Relaxed structures: amorphous SiO2/HfO2 with an oxide layer of 75% Ho and 25% Ga

Each slab has the added oxide between SiO2 below and HfO2 above. Learned potentials melted, quenched and relaxed it. DFT then relaxed only its middle, for up to 12 steps.

A slab (Ga2Hf24Ho6O108Si24), relaxed in r2SCAN:
164
Lattice="10.5 0 0 0 10.5 0 0 0 29" pbc="T T F"
O 4.816 9.271 5.261
O 5.303 1.534 5.387
O 2.946 6.941 5.484
O 7.318 10.379 5.472
O 1.127 8.597 5.575
O 5.71 4.229 5.688
Si 5.718 0.02 5.835
O 1.994 0.681 5.904
O 5.503 6.865 5.969
Si 4.252 7.87 5.977
O 0.053 6.23 6.051
O 3.381 3.003 6.235
O 7.854 5.862 6.187
Si 1.434 7.113 6.17
O 9.991 10.393 6.178
O 0.699 2.908 6.345
Si 5.011 2.874 6.269
Si 1.025 9.971 6.403
Si 8.499 0.38 6.484
O 8.59 2.023 6.462
Si 6.28 5.552 6.475
Si 2.096 2.129 6.66
Si 9.253 5.872 7.019
Si 9.8 2.844 7.192
O 3.852 8.416 7.444
O 5.594 0.103 7.458
O 9.397 4.352 7.558
O 5.571 2.79 7.814
O 1.685 7.072 7.789
O 1.512 9.627 7.933
O 8.112 10.235 7.927
O 6.005 5.307 8.076
O 2.183 1.842 8.265
O 9.069 6.907 8.283
Si 2.499 8.381 8.325
O 10.091 1.973 8.528
Si 6.66 10.375 8.64
Si 5.738 3.947 8.953
O 6.327 8.875 9.165
Si 1.008 1.955 9.357
O 6.23 0.874 9.817
O 4.428 4.083 9.832
O 6.977 3.343 9.922
Si 8.904 7.183 9.876
O 2.745 8.458 9.929
O 1.194 3.355 10.189
O 9.236 8.763 10.337
O 1.17 0.756 10.419
O 9.789 5.98 10.501
O 7.373 6.974 10.487
Si 6.386 8.245 10.629
Si 7.093 1.914 10.734
O 8.515 0.999 10.807
O 3.34 6.171 10.795
Si 4.155 4.854 11.235
Si 3.354 7.707 11.26
Si 8.63 9.932 11.333
O 4.951 8.21 11.361
O 7.066 9.407 11.607
Si 1.604 3.583 11.734
Si 1.875 0.75 11.893
O 3.454 0.694 11.956
O 3.131 3.894 12.043
O 5.454 5.15 12.068
Si 9.766 5.505 12.054
O 6.446 1.921 12.217
O 0.658 4.683 12.437
O 8.7 4.35 12.464
O 1.266 2.197 12.55
Ho 5.316 0.055 12.701
O 2.781 7.929 12.709
O 1.207 10.071 12.718
O 9.697 6.889 12.838
O 9.158 9.994 12.828
Ho 6.76 4.433 13.511
Si 10.49 10.04 13.764
Ho 9.876 3.034 14.051
O 7.515 6.369 14.31
O 10.461 0.933 14.569
Ga 2.618 7.925 14.566
O 0.06 8.782 14.71
O 7.852 2.786 14.784
Hf 9.573 7.019 14.79
O 5.833 10.296 14.764
O 9.863 5.033 15.06
O 1.41 6.591 15.116
O 4.476 7.636 15.21
O 5.493 4.917 15.34
O 2.621 9.6 15.358
O 4.853 2.043 15.594
O 2.546 3.367 15.612
Hf 6.693 1.428 15.701
Hf 6.253 6.758 15.8
Ho 1.583 1.352 16.051
O 0.056 3.012 16.183
Hf 1.249 4.876 16.178
O 8.363 8.05 16.174
Hf 4.321 3.747 16.481
Ho 4.501 9.414 16.495
Ho 8.68 4.006 17.143
O 7.346 0.148 17.237
O 3.075 5.387 17.202
O 7.218 5.631 17.249
O 0.098 0.266 17.427
O 6.795 2.655 17.352
O 3.054 0.38 17.483
O 10.414 5.412 17.574
O 5.868 7.827 17.586
Hf 8.983 9.328 17.605
O 0.332 8.309 18.05
Ga 1.756 9.498 18.101
O 3.168 8.293 18.195
O 4.329 3.108 18.355
O 1.596 2.502 18.487
Hf 7.107 1.396 18.92
O 8.866 2.663 18.853
Hf 3.371 6.464 18.874
Hf 6.913 6.665 18.933
O 8.498 7.972 18.972
Hf 10.485 1.544 19.053
Hf 3.394 1.594 19.059
Hf 10.234 6.655 19.09
O 5.246 0.585 19.416
O 8.715 0.166 19.46
O 8.597 5.485 19.539
O 5.152 5.753 19.506
O 1.629 0.13 19.605
O 1.618 5.868 19.571
O 3.412 1.51 21.16
O 6.908 1.506 21.161
O 10.413 1.505 21.166
O 3.414 6.759 21.167
O 6.91 6.756 21.17
O 10.409 6.755 21.17
O 3.407 4.233 21.362
O 6.909 4.232 21.361
O 10.413 4.229 21.361
O 3.408 9.484 21.365
O 6.911 9.478 21.36
O 10.41 9.48 21.357
Hf 1.659 0.096 21.646
Hf 5.161 0.093 21.648
Hf 8.659 0.094 21.647
Hf 1.66 5.344 21.654
Hf 5.159 5.346 21.655
Hf 8.662 5.345 21.652
Hf 3.409 2.756 22.747
Hf 6.908 2.758 22.745
Hf 10.41 2.759 22.748
Hf 10.41 8.012 22.749
Hf 3.409 8.009 22.752
Hf 6.911 8.007 22.752
O 1.667 1.463 23.12
O 5.161 1.463 23.119
O 8.653 1.466 23.117
O 1.666 6.716 23.124
O 5.16 6.713 23.129
O 8.662 6.715 23.125
O 1.658 3.903 23.18
O 5.156 3.903 23.175
O 8.661 3.905 23.172
O 1.655 9.156 23.174
O 5.161 9.153 23.173
O 8.661 9.157 23.173

A slab (Ga2Hf24Ho6O108Si24), relaxed in r2SCAN:
164
Lattice="10.5 0 0 0 10.5 0 0 0 29" pbc="T T F"
O 3.835 1.949 5.244
O 5.42 7.312 5.243
O 4.566 9.791 5.326
O 7.179 9.641 5.405
O 4.214 4.76 5.491
O 2.009 0.063 5.678
O 0.617 8.298 5.735
O 9.753 10.49 5.736
O 2.869 7.014 5.782
Si 5.799 8.831 5.809
Si 3.579 0.453 5.887
O 0.619 5.64 5.87
Si 4.319 6.324 5.987
O 7.817 1.751 6.094
Si 3.627 3.347 6.09
Si 8.202 0.136 6.216
Si 0.658 9.84 6.232
O 2.006 3.444 6.268
Si 1.352 7.005 6.331
O 9.778 3.491 6.378
Si 0.667 4.243 6.7
Si 8.435 2.931 7.078
O 5.976 8.555 7.402
O 3.978 0.544 7.465
O 4.425 3.103 7.486
O 7.401 4.099 7.601
O 4.625 6.351 7.589
O 0.725 9.852 7.841
O 8.092 10.269 7.811
O 1.272 7.04 7.964
Si 4.677 1.736 8.324
O 0.771 4.534 8.299
O 8.822 2.155 8.445
Si 5.634 7.336 8.415
O 6.238 1.427 8.648
Si 7.788 0.97 8.859
O 6.863 6.361 8.865
Si 1.32 5.853 9.047
Si 7.175 4.802 9.081
Si 1.076 10.273 9.329
O 2.831 5.779 9.607
O 1.41 1.323 9.704
O 4.76 7.756 9.717
O 4.006 1.635 9.772
O 2.544 9.737 9.791
O 8.548 4.802 9.913
O 5.938 4.183 9.953
O 0.319 6.244 10.254
O 8.124 0.507 10.389
O 10.417 9.768 10.403
Si 2.833 0.775 10.458
Si 3.703 6.819 10.504
Si 9.534 5.437 11.027
Si 9.392 0.22 11.386
Si 5.359 4.352 11.488
O 2.695 7.542 11.544
O 4.551 5.86 11.57
O 10.228 4.172 11.71
O 4.136 3.323 11.781
O 10.062 1.582 11.868
O 2.866 0.636 12.014
O 9.107 6.652 11.953
Ho 0.287 7.987 11.977
O 6.519 4.298 12.554
O 9.316 9.668 12.626
Si 0.057 2.916 12.668
O 1.658 2.942 12.847
Si 3.236 3.136 13.135
Hf 3.122 6.422 13.278
O 1.095 6.582 13.658
O 7.306 1.136 13.846
O 1.35 8.999 13.846
O 3.439 4.601 13.852
O 9.736 3.076 14.036
Ho 3.122 10.377 14.04
O 3.769 2.026 14.148
O 5.148 9.958 14.068
Ho 7.443 3.239 14.161
O 4.244 7.097 14.597
Ga 9.261 9.864 14.578
Si 6.491 0.016 14.701
Si 0.859 7.767 14.82
O 7.543 9.279 15.044
O 9.816 8.097 15.19
O 10.086 0.714 15.403
O 5.924 3.767 15.742
Ga 9.775 2.404 16.019
O 8.527 3.879 16.046
Ho 4.537 5.482 16.026
O 1.822 7.382 16.023
O 2.985 0.289 16.24
O 6.234 0.737 16.157
Ho 4.34 2.081 16.233
O 3.128 3.976 16.435
Ho 7.8 7.938 16.919
O 0.473 2.64 17.509
Hf 7.206 3.797 17.54
O 6.228 5.66 17.644
O 8.725 9.663 17.588
O 8.473 2.013 17.65
O 0.761 5.603 17.9
O 6.222 9.117 17.86
O 0.813 9.175 17.867
O 5.822 2.288 17.994
Hf 1.87 7.383 17.999
Hf 2.283 0.12 18.106
Hf 7.222 0.469 18.075
O 3.008 2.09 18.124
Hf 2.072 3.965 18.101
O 3.492 6.087 18.054
O 3.308 8.771 18.348
O 8.935 7.348 18.781
O 8.726 4.172 19.001
Hf 9.86 2.239 19.269
Hf 9.868 9.319 19.256
Hf 4.994 5.579 19.381
Hf 9.949 5.706 19.413
Hf 4.943 9.212 19.4
Hf 4.525 2.225 19.52
O 3.638 0.339 19.635
O 0.765 0.579 19.634
O 3.54 4.04 19.567
O 8.731 0.514 19.664
O 6.09 0.444 19.83
O 0.711 3.864 19.876
O 6.081 3.947 19.866
O 0.84 7.42 19.857
O 5.734 7.396 19.918
O 4.851 2.203 21.511
O 10.106 2.187 21.512
O 4.854 5.693 21.511
O 10.11 5.69 21.513
O 4.853 9.191 21.504
O 10.103 9.196 21.506
O 2.13 2.197 21.71
O 7.379 2.196 21.705
O 2.133 5.694 21.706
O 7.385 5.691 21.7
O 2.13 9.195 21.699
O 7.377 9.192 21.71
Hf 1.015 0.445 21.992
Hf 6.267 0.445 21.992
Hf 1.017 3.945 21.998
Hf 6.264 3.945 21.995
Hf 1.017 7.445 21.99
Hf 6.266 7.44 21.992
Hf 3.601 2.196 23.096
Hf 8.851 2.192 23.094
Hf 3.602 5.695 23.096
Hf 8.85 5.691 23.093
Hf 3.601 9.194 23.087
Hf 8.853 9.192 23.091
O 2.454 0.443 23.518
O 4.893 0.446 23.459
O 7.704 0.445 23.519
O 10.144 0.44 23.466
O 2.453 3.948 23.527
O 4.895 3.948 23.47
O 7.703 3.945 23.522
O 10.144 3.94 23.468
O 2.454 7.448 23.517
O 4.894 7.445 23.463
O 7.704 7.438 23.519
O 10.144 7.447 23.46

A slab (Ga2Hf24Ho6O108Si24), relaxed in r2SCAN:
164
Lattice="10.5 0 0 0 10.5 0 0 0 29" pbc="T T F"
O 3.696 0.195 5.222
O 1.957 2.213 5.259
O 0.95 10.071 5.309
O 6.264 9.827 5.422
O 7.103 7.134 5.595
O 8.821 9.131 5.605
Si 2.177 0.62 5.682
O 6.562 4.452 5.69
O 9.173 5.46 5.686
O 1.336 4.87 5.776
O 0.394 7.495 5.937
O 3.919 3.954 6.034
Si 7.304 8.705 6.05
Si 5.102 0.3 6.078
Si 2.313 3.588 6.126
Si 7.601 5.665 6.132
Si 10.387 9.056 6.093
O 5.554 1.892 6.198
Si 0.138 5.901 6.286
Si 5.445 3.518 6.492
O 2.238 0.575 7.29
O 10.259 9.547 7.635
O 4.855 10.169 7.562
O 2.057 3.175 7.673
O 6.982 8.707 7.663
O 7.612 5.646 7.755
O 0.058 5.784 7.901
O 5.776 3.847 8.082
Si 1.889 1.726 8.358
Si 5.565 8.991 8.428
O 4.657 7.613 8.467
O 0.335 1.472 8.754
Si 6.919 4.729 8.886
Si 10.296 10.442 8.964
Si 0.812 5.922 9.345
O 2.019 7.096 9.338
O 8.056 3.715 9.412
O 8.731 10.481 9.474
O 2.716 1.382 9.706
Si 3.646 7.088 9.69
O 6.111 9.687 9.805
O 1.549 4.56 9.892
O 3.915 5.521 9.871
O 6.415 5.631 10.093
O 0.642 9.696 10.111
Si 7.392 0.011 10.349
O 10.111 6.192 10.382
O 7.109 1.615 10.647
Si 2.946 4.577 10.734
Si 8.077 2.968 10.829
O 3.866 3.261 10.921
O 4.106 7.772 11.113
Si 3.228 1.773 11.195
O 9.523 2.865 11.42
Si 0.317 9.172 11.609
Si 6.637 5.36 11.674
O 9.485 8.232 11.705
O 6.979 3.75 11.847
Si 9.48 6.6 11.832
O 4.383 0.917 11.867
O 7.543 10.059 11.907
O 7.941 6.182 12.056
O 2.062 2.148 12.315
O 2.606 4.995 12.268
O 1.531 8.496 12.309
O 10.181 0.016 12.399
O 5.328 5.85 12.473
Si 4.766 7.415 12.59
Ho 6.112 1.622 12.864
O 6.106 8.192 13.036
Si 8.657 10.437 13.039
O 10.271 6.015 13.079
Ho 10.475 2.151 13.174
O 8.33 1.463 13.421
Ho 1.728 6.715 13.494
Hf 3.027 3.53 13.804
O 3.717 7.649 13.792
O 5.176 3.376 13.921
O 8.539 9.512 14.319
O 5.908 0.137 14.638
O 1.195 3.084 14.776
Hf 6.667 8.679 14.81
O 2.74 5.132 14.899
O 3.386 1.888 15.019
O 0.352 0.347 15.168
Si 6.022 3.849 15.248
O 7.611 3.873 15.153
O 1.381 7.846 15.355
O 8.139 7.565 15.614
O 5.64 5.346 15.74
Ga 3.17 8.324 15.67
O 5.119 8.091 16.042
Ho 10.08 8.864 15.965
Hf 4.746 0.743 16.142
Hf 1.668 1.405 16.06
O 3.059 10.096 16.176
O 5.486 2.8 16.421
Ho 8.158 5.63 16.363
Ho 1.553 4.711 16.633
O 10.226 5.781 17.087
O 0.811 2.777 17.333
Hf 4.928 6.355 17.294
O 3.11 7.389 17.454
O 6.087 0.546 17.607
O 3.309 1.628 17.696
O 3.57 4.679 17.724
O 6.817 6.587 17.82
O 10.122 0.471 18.047
O 10.064 8.152 18.147
Hf 4.745 3.177 18.278
O 6.099 4.367 18.899
Hf 10.19 2.372 18.988
O 9.751 4.261 19.085
Hf 10.095 6.215 19.157
Hf 3.087 7.974 19.35
O 4.341 9.582 19.341
Hf 6.78 0.385 19.439
Hf 3.058 0.589 19.439
O 1.719 9.55 19.436
Hf 10.048 9.623 19.425
Ga 6.637 5.989 19.612
O 8.066 9.485 19.575
O 4.841 6.868 19.678
O 8.281 1.726 19.796
O 1.365 1.82 19.927
O 4.83 1.786 19.87
O 8.336 6.718 19.946
O 1.363 6.901 19.884
O 3.082 0.418 21.536
O 6.587 0.418 21.536
O 10.085 0.417 21.537
O 3.09 5.668 21.536
O 6.591 5.668 21.533
O 10.087 5.667 21.535
O 3.091 2.945 21.736
O 6.593 2.946 21.733
O 10.09 2.946 21.735
O 3.09 8.197 21.731
O 6.588 8.196 21.728
O 10.09 8.195 21.731
Hf 1.339 1.834 22.022
Hf 4.842 1.835 22.021
Hf 8.34 1.833 22.022
Hf 1.34 7.084 22.018
Hf 4.839 7.084 22.016
Hf 8.339 7.084 22.015
Hf 3.091 4.419 23.123
Hf 6.593 4.423 23.121
Hf 10.09 4.419 23.122
Hf 3.088 9.671 23.121
Hf 6.588 9.668 23.12
Hf 10.088 9.67 23.121
O 1.337 0.465 23.495
O 4.836 0.466 23.493
O 8.338 0.466 23.497
O 4.843 3.276 23.547
O 8.341 3.276 23.547
O 1.341 5.715 23.491
O 4.842 5.716 23.49
O 8.339 5.719 23.494
O 1.339 8.524 23.543
O 4.839 8.524 23.544
O 8.337 8.525 23.54
O 1.339 3.273 23.55

A slab (Ga2Hf24Ho6O108Si24), relaxed in r2SCAN:
164
Lattice="10.5 0 0 0 10.5 0 0 0 29" pbc="T T F"
O 8.274 3.358 5.193
O 6.327 1.685 5.274
O 5.627 4.313 5.508
O 10.084 5.055 5.602
O 4.597 10.316 5.634
O 1.891 0.118 5.733
Si 6.782 3.162 5.765
O 0.167 2.249 5.907
Si 9.652 3.538 6.049
O 9.786 10.264 6.034
O 1.067 7.062 6.055
O 9.02 7.674 6.074
O 7.184 9.766 6.137
Si 5.993 0.391 6.202
O 3.303 5.57 6.349
O 3.271 8.268 6.274
Si 0.534 0.724 6.437
Si 10.114 6.482 6.412
Si 3.222 9.884 6.355
Si 8.67 9.215 6.565
Si 4.653 4.762 6.774
Si 2.508 6.942 6.766
O 6.888 3.154 7.393
O 4.352 3.371 7.611
O 9.363 3.619 7.632
O 5.704 0.952 7.726
O 5.41 5.811 7.74
O 3.261 10.345 7.907
O 9.987 6.098 8.004
O 0.81 0.624 8.066
Si 5.638 2.513 8.199
O 8.748 9.251 8.186
O 2.224 7.022 8.359
Si 9.175 4.836 8.671
O 6.569 7.898 8.684
O 7.698 5.417 8.935
Si 6.348 6.304 8.94
Si 2.168 0.381 8.956
Si 7.718 8.846 9.34
O 2.541 1.667 9.825
O 5.795 2.912 9.762
Si 2.257 7.845 9.776
O 1.823 9.47 9.773
O 7.24 10.255 10.034
O 9.759 4.407 10.126
O 5.623 5.707 10.265
O 3.837 7.83 10.263
O 8.354 7.902 10.511
O 3.638 4.042 10.64
Si 5.276 4.174 10.747
O 1.438 7.022 10.87
Si 2.705 2.769 11.027
O 1.237 3.331 11.478
Si 10.127 3.66 11.526
O 5.513 9.276 11.61
Si 6.717 10.291 11.579
O 9.279 2.271 11.708
Si 4.266 8.292 11.735
Si 8.421 8.021 12.126
O 5.956 4.003 12.183
O 3.359 2.069 12.274
O 3.041 9.121 12.362
O 7.971 9.589 12.415
O 6.439 1.039 12.484
O 9.929 8.131 12.625
Ho 9.98 0.186 12.77
O 9.85 4.672 12.845
Ho 0.847 6.628 12.823
O 4.753 7.176 12.812
O 7.467 6.985 12.905
Ho 7.459 2.779 13.043
O 1.463 0.389 13.477
Si 6.064 7.136 13.816
Si 2.448 9.62 13.776
O 9.307 1.652 14.195
Ho 2.892 2.06 14.241
O 1.714 8.335 14.382
O 5.098 2.383 14.628
O 5.885 5.83 14.705
O 6.253 8.496 14.702
O 3.588 10.374 14.677
O 3.222 4.296 14.826
O 9.716 9.76 14.867
Ga 5.167 4.192 14.957
Ho 5.698 0.112 15.089
O 7.574 3.666 15.143
O 0.534 6.072 15.103
Si 9.153 0.65 15.445
Hf 9.354 4.715 15.353
O 0.566 3.595 15.574
Ga 1.861 5.129 15.713
O 7.593 0.928 15.852
Ho 0.424 8.09 16.27
O 8.528 6.203 16.612
O 9.9 1.084 16.813
O 2.412 6.619 16.786
O 2.242 1.639 17.015
O 5.442 4.056 16.967
O 5.448 1.521 17.146
Hf 7.165 2.739 17.09
O 2.234 9.253 17.139
O 5.59 9.375 17.095
O 9.137 3.739 17.214
O 5.51 6.821 17.196
O 9.005 8.981 17.228
O 2.224 4.141 17.442
Hf 7.288 7.908 17.358
Hf 0.527 2.758 17.522
Hf 3.868 8.019 17.511
Hf 3.856 2.72 17.691
O 0.198 6.55 18.298
O 7.554 1.287 18.536
Hf 9.038 5.39 18.584
Hf 9.231 10.444 18.633
Hf 2.083 0.101 18.653
Hf 5.702 0.169 18.695
Hf 5.591 5.42 18.669
Hf 1.924 5.655 18.73
O 7.229 4.027 18.92
O 7.406 6.603 18.905
O 0.441 1.339 18.961
O 3.843 1.276 19.046
O 3.736 6.614 18.983
O 0.331 4.117 19.133
O 3.928 9.274 19.119
O 7.292 9.27 19.091
O 4.069 4.016 19.192
O 0.418 9.337 19.151
O 2.121 5.194 20.784
O 5.622 5.198 20.785
O 9.113 5.199 20.786
O 2.12 10.443 20.779
O 5.622 10.446 20.781
O 9.112 10.447 20.78
O 2.124 2.668 20.975
O 5.625 2.67 20.98
O 9.123 2.671 20.978
O 2.123 7.917 20.977
O 5.623 7.919 20.981
O 9.122 7.92 20.979
Hf 0.374 3.783 21.267
Hf 3.874 3.783 21.266
Hf 7.373 3.788 21.269
Hf 0.374 9.031 21.262
Hf 3.875 9.032 21.264
Hf 7.373 9.037 21.267
Hf 2.124 1.196 22.362
Hf 5.624 1.197 22.366
Hf 9.122 1.198 22.365
Hf 2.123 6.446 22.367
Hf 5.624 6.447 22.37
Hf 9.122 6.448 22.37
O 0.372 5.152 22.738
O 3.873 5.152 22.74
O 7.371 5.154 22.748
O 0.371 10.402 22.732
O 3.873 10.401 22.735
O 7.372 10.403 22.742
O 0.375 2.343 22.791
O 3.873 2.342 22.792
O 7.375 2.345 22.793
O 0.374 7.594 22.792
O 3.873 7.594 22.794
O 7.375 7.596 22.795

A slab (Ga2Hf24Ho6O108Si24), relaxed in r2SCAN:
164
Lattice="10.5 0 0 0 10.5 0 0 0 30" pbc="T T F"
O 10.432 10.447 5.496
O 2.629 0.649 5.597
O 0.204 5.222 5.594
O 7.85 9.579 5.619
O 2.8 4.302 5.714
O 0.784 2.546 5.774
O 5.471 4.987 5.826
O 8.093 5.905 5.785
O 9.876 7.841 5.948
O 6.049 7.687 5.979
O 5.212 10.276 5.993
Si 1.084 0.961 6.078
Si 1.238 4.073 6.175
Si 9.383 9.387 6.189
O 4.524 2.376 6.309
Si 6.55 6.152 6.292
Si 9.622 6.257 6.295
Si 4.257 4.004 6.409
Si 6.425 9.243 6.377
Si 4.026 0.804 6.465
O 1.032 0.646 7.665
O 1.184 4.244 7.787
O 9.28 9.691 7.794
O 6.723 6.075 7.887
O 9.85 6.064 7.913
O 3.598 0.367 7.999
O 4.113 4.438 7.966
O 6.734 9.429 7.979
Si 8.024 10.09 8.743
Si 2.177 0.593 8.788
O 7.815 1.216 8.833
Si 0.467 5.274 8.807
O 5.628 2.714 9.113
Si 4.685 3.996 9.396
Si 6.661 6.151 9.477
O 2.041 9.74 9.646
O 10.129 4.162 9.716
O 1.421 6.031 9.838
O 2.138 1.758 9.938
Si 6.734 1.876 9.871
O 5.561 5.15 10.033
O 6.217 7.579 10.054
O 8.048 5.746 10.195
O 8.311 9.497 10.218
O 10.395 7.964 10.357
O 3.569 3.763 10.48
O 5.974 0.695 10.671
O 4.416 9.205 10.783
Si 1.061 7.075 11.032
Si 2.83 9.388 11
O 7.339 2.81 11.066
Si 2.568 2.743 11.204
Si 10.292 3.738 11.247
O 2.441 7.835 11.311
Si 9.263 8.684 11.271
Si 5.426 8.076 11.358
O 1.329 3.727 11.661
O 9.703 2.307 11.768
Si 8.258 5.873 11.797
Si 6.216 0.097 12.133
O 8.527 7.44 12.085
O 9.543 4.885 12.169
O 6.459 9.006 12.249
Si 8.189 2.246 12.329
O 4.8 6.957 12.317
O 2.418 10.128 12.334
O 9.867 9.569 12.441
O 7.68 0.71 12.622
O 3.152 2.255 12.589
O 0.692 6.789 12.58
O 7.062 5.386 12.718
O 5.108 0.454 13.227
Ho 1.848 8.573 13.624
O 7.992 2.932 13.758
Hf 4.458 6.519 14.203
O 4.734 4.437 14.272
Ho 0.418 5.472 14.319
Ho 8.725 9.87 14.263
O 4.142 8.631 14.409
Hf 6.809 4.509 14.483
O 2.519 6.44 14.496
Ho 3.119 2.845 14.602
Si 4.92 10.05 14.586
O 0.962 3.499 14.93
O 0.374 9.475 14.913
O 8.78 5.12 15.142
O 6.453 9.915 15.149
O 3.865 0.513 15.421
O 6.225 6.339 15.373
Ho 9.339 2.888 15.84
O 8.545 0.849 15.898
O 10.495 6.693 16.243
O 8.63 8.653 16.183
O 7.056 3.587 16.337
Ga 0.015 8.604 16.427
O 4.143 2.798 16.652
Ho 7.984 6.561 16.682
Hf 7.302 10.219 17.112
Hf 4.05 0.752 17.404
O 5.268 9.563 17.373
O 1.55 8.408 17.455
O 10.243 2.575 17.737
Hf 5.703 3.327 17.762
O 6.028 1.385 17.911
O 2.265 1.371 17.962
Hf 0.503 6.331 18.142
O 1.92 4.923 18.206
O 7.206 8.251 18.243
O 9.233 5.485 18.377
Ga 2.058 3.068 18.495
O 8.702 0.054 18.737
O 6.529 4.841 18.835
O 4.37 6.849 18.905
O 9.998 8.028 18.877
Hf 5.228 8.627 19.149
O 3.531 9.785 19.134
O 3.919 3.658 19.155
Hf 1.757 8.959 19.315
Hf 9.845 1.705 19.409
Hf 3.395 5.456 19.767
Hf 8.39 8.74 19.822
Hf 8.107 4.903 19.941
O 1.665 6.91 19.894
O 8.429 2.961 20.002
O 0.961 3.081 20.023
O 0.673 10.434 20.028
O 6.547 9.905 20.088
O 7.499 6.937 20.502
O 4.761 8.517 21.403
O 9.954 5.258 21.526
O 4.629 5.479 21.498
O 9.94 8.515 21.592
O 10.02 1.508 21.686
O 2.029 8.642 21.707
O 4.841 1.677 21.764
O 2.107 5.18 21.766
O 2.046 1.524 21.852
Hf 1.206 3.388 21.994
Hf 1 6.843 22.013
Hf 6.033 10.337 22
O 7.301 4.881 22.056
Hf 0.918 10.339 22.077
Hf 6.242 6.707 22.183
O 7.277 8.733 22.227
O 7.352 1.249 22.652
Hf 6.154 3.186 23.142
Hf 3.517 8.615 23.121
Hf 8.88 5.066 23.24
Hf 3.636 5.316 23.275
Hf 8.939 8.408 23.278
Hf 3.568 1.429 23.374
Hf 9.113 1.729 23.373
O 2.793 3.393 23.445
O 10.377 3.392 23.52
O 10.186 6.819 23.582
O 2.373 6.933 23.611
O 4.865 7.145 23.558
O 4.812 10.152 23.57
O 7.746 6.759 23.701
O 2.262 10.276 23.683
O 9.785 10.303 23.726
O 7.964 3.338 24.082
O 5.325 4.672 24.062
O 5.094 2.119 24.382

A slab (Ga2Hf24Ho6O108Si24), relaxed in r2SCAN:
164
Lattice="10.5 0 0 0 10.5 0 0 0 29" pbc="T T F"
O 8.019 7.15 5.172
O 6.321 9.27 5.277
O 5.318 6.712 5.423
O 8.17 0.663 5.627
O 4.869 4.063 5.564
Si 6.573 7.713 5.75
O 5.598 1.404 5.799
O 0.346 6.641 5.819
O 3.066 2.214 5.977
Si 6.651 0.181 6.064
O 2.818 5.676 6.07
O 0.367 1.914 6.215
Si 4.449 5.534 6.164
Si 9.285 6.987 6.21
Si 4.62 2.615 6.297
O 8.524 3.012 6.396
Si 9.27 1.555 6.492
O 1.88 10.378 6.542
Si 1.857 1.486 6.774
Si 1.638 6.504 6.821
O 9.398 8.479 6.863
O 8.886 5.684 7.093
O 2.342 7.92 7.141
O 6.735 7.722 7.37
Si 8.494 4.187 7.509
O 6.513 10.289 7.662
O 9.37 0.597 7.815
O 4.791 5.529 7.759
Si 1.972 9.331 7.776
O 4.869 2.918 7.898
Si 9.541 9.507 8.119
O 7.057 4.287 8.209
O 1.124 5.967 8.287
O 2.27 1.735 8.362
O 9.59 3.572 8.537
Si 6.81 8.898 8.479
Si 5.484 4.293 8.554
O 0.569 9.319 8.612
O 3.149 9.835 8.768
O 8.372 8.928 9.044
Si 0.173 4.802 9.226
Si 2.579 0.689 9.642
O 6.202 8.723 9.934
O 1.064 3.713 10.03
O 5.38 4.529 10.126
O 1.11 0.951 10.344
O 9.88 5.746 10.309
O 8.071 0.126 10.741
Si 0.619 2.401 10.927
O 7.02 2.719 10.939
Si 7.504 9.062 10.942
O 3.539 0.749 10.987
O 9.52 2.303 11.195
Si 6.419 4.183 11.331
O 8.49 7.801 11.265
Si 8.096 1.601 11.434
O 7.623 5.271 11.562
Si 8.932 6.263 11.566
O 1.385 2.672 12.304
O 6.656 9.215 12.306
O 3.446 9.006 12.421
Si 3.558 0.103 12.531
O 5.452 4.17 12.62
O 7.542 1.248 12.948
O 9.643 6.266 13.066
O 5.011 0.531 13.258
Si 6.557 10.481 13.265
O 2.411 0.662 13.595
Ga 3.631 7.662 13.635
O 10.251 1.127 13.728
Si 1.181 1.835 13.695
O 5.141 6.64 13.708
O 2.2 6.513 13.863
Si 5.4 5.089 13.999
Ga 0.486 7.142 14.164
O 6.771 4.545 14.713
O 7.061 9.929 14.692
O 1.393 2.945 14.832
O 0.437 8.845 14.837
O 4.252 4.409 14.961
O 3.645 8.71 15.223
Ho 9.176 0.244 15.319
Ho 2.142 4.751 15.426
Ho 8.655 5.4 15.386
Ho 5.721 2.615 15.45
O 0.278 6.092 15.707
Hf 1.942 9.643 15.925
O 4.307 1.056 16.028
O 7.594 1.703 15.983
O 7.608 6.998 15.961
Ho 5.441 9.626 16.027
O 0.654 0.665 16.202
O 1.928 8.112 17.351
O 5.712 2.815 17.611
O 2.202 5.4 17.591
O 9.087 5.398 17.628
O 5.708 8.174 17.619
O 9.096 0.164 17.701
O 2.257 2.669 17.729
O 2.505 0.046 17.768
O 9.361 2.717 17.785
O 5.791 5.552 17.783
O 9.276 7.974 17.782
O 5.852 0.251 17.886
Hf 0.376 6.786 17.925
Hf 0.514 1.586 18.049
Ho 3.976 6.787 17.952
Hf 7.429 6.88 17.954
Hf 4.005 1.542 18.065
Hf 7.561 1.602 18.053
Hf 2.27 4.143 19.28
Hf 5.753 4.232 19.281
Hf 9.25 4.176 19.291
Hf 9.219 9.382 19.287
Hf 2.206 9.34 19.362
Hf 5.731 9.407 19.374
O 4.029 3.067 19.484
O 7.481 3.082 19.464
O 0.53 8.237 19.504
O 3.918 8.311 19.462
O 7.452 8.31 19.489
O 0.543 3.079 19.576
O 0.453 5.603 19.616
O 0.512 0.313 19.655
O 3.946 5.562 19.736
O 7.537 5.595 19.739
O 7.551 0.338 19.775
O 4.034 0.353 19.77
O 2.252 4.453 21.412
O 5.747 4.455 21.415
O 9.257 4.457 21.415
O 2.247 9.704 21.407
O 5.757 9.705 21.408
O 9.252 9.707 21.407
O 2.256 1.732 21.595
O 5.75 1.733 21.601
O 9.253 1.732 21.601
O 2.253 6.979 21.605
O 5.752 6.981 21.603
O 9.25 6.981 21.603
Hf 0.504 0.613 21.888
Hf 4.002 0.615 21.886
Hf 7.502 0.616 21.889
Hf 0.501 5.862 21.897
Hf 4.002 5.862 21.898
Hf 7.501 5.865 21.895
Hf 2.254 3.197 22.993
Hf 5.751 3.198 22.996
Hf 9.255 3.198 22.994
Hf 2.252 8.448 22.992
Hf 5.753 8.449 22.991
Hf 9.252 8.452 22.992
O 0.505 2.048 23.414
O 4.002 2.045 23.421
O 7.502 2.051 23.417
O 0.506 4.49 23.372
O 3.998 4.488 23.371
O 7.502 4.491 23.366
O 0.5 7.301 23.42
O 4.004 7.298 23.423
O 7.5 7.301 23.421
O 0.501 9.742 23.363
O 3.999 9.739 23.354
O 7.504 9.744 23.363
